Relaxed structures: Cu(111) on ZnTiO3(10−14) (ilmenite structure)

The metal film is strained to fit the substrate, and the learned potential PET-MAD placed it. DFT then relaxed the substrate's upper half and the film's two nearest planes, with the rest of the film rigid.

The substrate's slab alone (48 O, 16 Ti and 16 Zn atoms), relaxed in r2SCAN+rVV10:
80
Lattice="-2.8452 4.1839 0 -12.3048 -8.3677 0 0 0 29.276" pbc="T T F"
O -12.955 -4.591 5.5
O -6.802 -0.407 5.5
O -10.509 -6.246 6.19
O -4.356 -2.062 6.19
O -9.512 -1.215 6.198
O -3.359 2.969 6.198
Ti -14.453 -4.013 6.454
Ti -8.301 0.171 6.454
Zn -11.468 -1.832 6.655
Zn -5.315 2.352 6.655
Ti -11.852 -5.19 6.8
Ti -5.7 -1.007 6.8
O -12.923 -6.884 7.012
Zn -8.736 -2.823 7.048
O -6.77 -2.7 7.012
Zn -2.583 1.361 7.048
O -10.775 -3.585 7.207
O -4.623 0.599 7.207
O -13.549 -4.4 7.992
O -7.396 -0.216 7.992
O -8.632 -4.707 8.17
O -2.479 -0.523 8.17
O -11.32 -5.554 8.869
O -5.168 -1.37 8.869
O -9.208 -2.211 8.982
O -3.055 1.973 8.982
Ti -10.333 -4.007 9.166
Ti -4.18 0.177 9.166
Zn -13.379 -6.072 9.307
Zn -7.227 -1.888 9.307
Zn -13.509 -3.128 9.562
Zn -7.356 1.056 9.562
Ti -10.485 -1.034 9.673
Ti -4.332 3.15 9.673
O -11.561 -2.799 9.889
O -5.409 1.385 9.889
O -6.612 -3.672 9.955
O -0.46 0.512 9.955
O -9.285 -4.438 10.688
O -3.132 -0.254 10.688
O -13.393 -4.826 10.913
O -7.241 -0.642 10.913
O -9.921 -1.447 11.619
O -3.769 2.737 11.619
O -11.132 -6.493 11.696
O -4.98 -2.309 11.696
Ti -12.204 -8.265 11.91
Ti -6.052 -4.082 11.91
Zn -9.183 -6.172 12.02
Zn -3.03 -1.988 12.02
Zn -9.31 -3.233 12.266
Zn -3.158 0.951 12.266
Ti -12.353 -5.287 12.426
Ti -6.2 -1.104 12.426
O -7.332 -2.9 12.594
O -1.18 1.284 12.594
O -11.364 -3.738 12.718
O -5.212 0.445 12.718
O -14.065 -4.59 13.418
O -7.912 -0.406 13.418
O -9.14 -4.896 13.589
O -2.987 -0.712 13.589
O -11.916 -5.71 14.378
O -5.763 -1.526 14.378
Zn -7.805 -2.289 14.531
Zn -1.652 1.895 14.531
O -9.769 -2.41 14.579
O -3.616 1.774 14.579
Ti -10.838 -4.102 14.785
Ti -4.685 0.082 14.785
Zn -11.226 -7.464 14.933
Zn -5.073 -3.28 14.933
Ti -8.237 -5.281 15.129
Ti -2.085 -1.097 15.129
O -7.028 -3.894 15.386
O -12.184 -3.05 15.395
O -0.875 0.29 15.386
O -6.032 1.133 15.395
O -9.736 -4.705 16.084
O -3.583 -0.521 16.084

The strained film alone (56 Cu atoms), relaxed in r2SCAN+rVV10:
56
Lattice="-2.8452 4.1839 0 -12.3048 -8.3677 0 0 0 29.276" pbc="T T F"
Cu -12.216 -8.063 18.245
Cu -13.639 -5.971 18.245
Cu -11.068 -5.971 18.245
Cu -12.491 -3.879 18.245
Cu -9.92 -3.879 18.245
Cu -7.349 -3.879 18.245
Cu -11.343 -1.787 18.245
Cu -8.772 -1.787 18.245
Cu -6.201 -1.787 18.245
Cu -3.631 -1.787 18.245
Cu -7.624 0.305 18.245
Cu -5.053 0.305 18.245
Cu -2.482 0.305 18.245
Cu -3.905 2.397 18.245
Cu -12.328 -5.338 20.301
Cu -9.758 -5.338 20.301
Cu -13.751 -3.247 20.301
Cu -11.18 -3.247 20.301
Cu -8.609 -3.247 20.301
Cu -6.039 -3.247 20.301
Cu -10.032 -1.155 20.301
Cu -7.461 -1.155 20.301
Cu -4.891 -1.155 20.301
Cu -2.32 -1.155 20.301
Cu -6.313 0.937 20.301
Cu -3.742 0.937 20.301
Cu -1.172 0.937 20.301
Cu -2.594 3.029 20.301
Cu -12.168 -6.794 22.366
Cu -13.59 -4.702 22.366
Cu -11.02 -4.702 22.366
Cu -8.449 -4.702 22.366
Cu -12.442 -2.61 22.366
Cu -9.872 -2.61 22.366
Cu -7.301 -2.61 22.366
Cu -4.73 -2.61 22.366
Cu -8.723 -0.518 22.366
Cu -6.153 -0.518 22.366
Cu -3.582 -0.518 22.366
Cu -1.011 -0.518 22.366
Cu -5.005 1.574 22.366
Cu -2.434 1.574 22.366
Cu -12.076 -8.188 24.422
Cu -13.499 -6.096 24.422
Cu -10.928 -6.096 24.422
Cu -12.351 -4.004 24.422
Cu -9.78 -4.004 24.422
Cu -7.209 -4.004 24.422
Cu -11.203 -1.912 24.422
Cu -8.632 -1.912 24.422
Cu -6.061 -1.912 24.422
Cu -3.49 -1.912 24.422
Cu -7.484 0.18 24.422
Cu -4.913 0.18 24.422
Cu -2.342 0.18 24.422
Cu -3.765 2.271 24.422
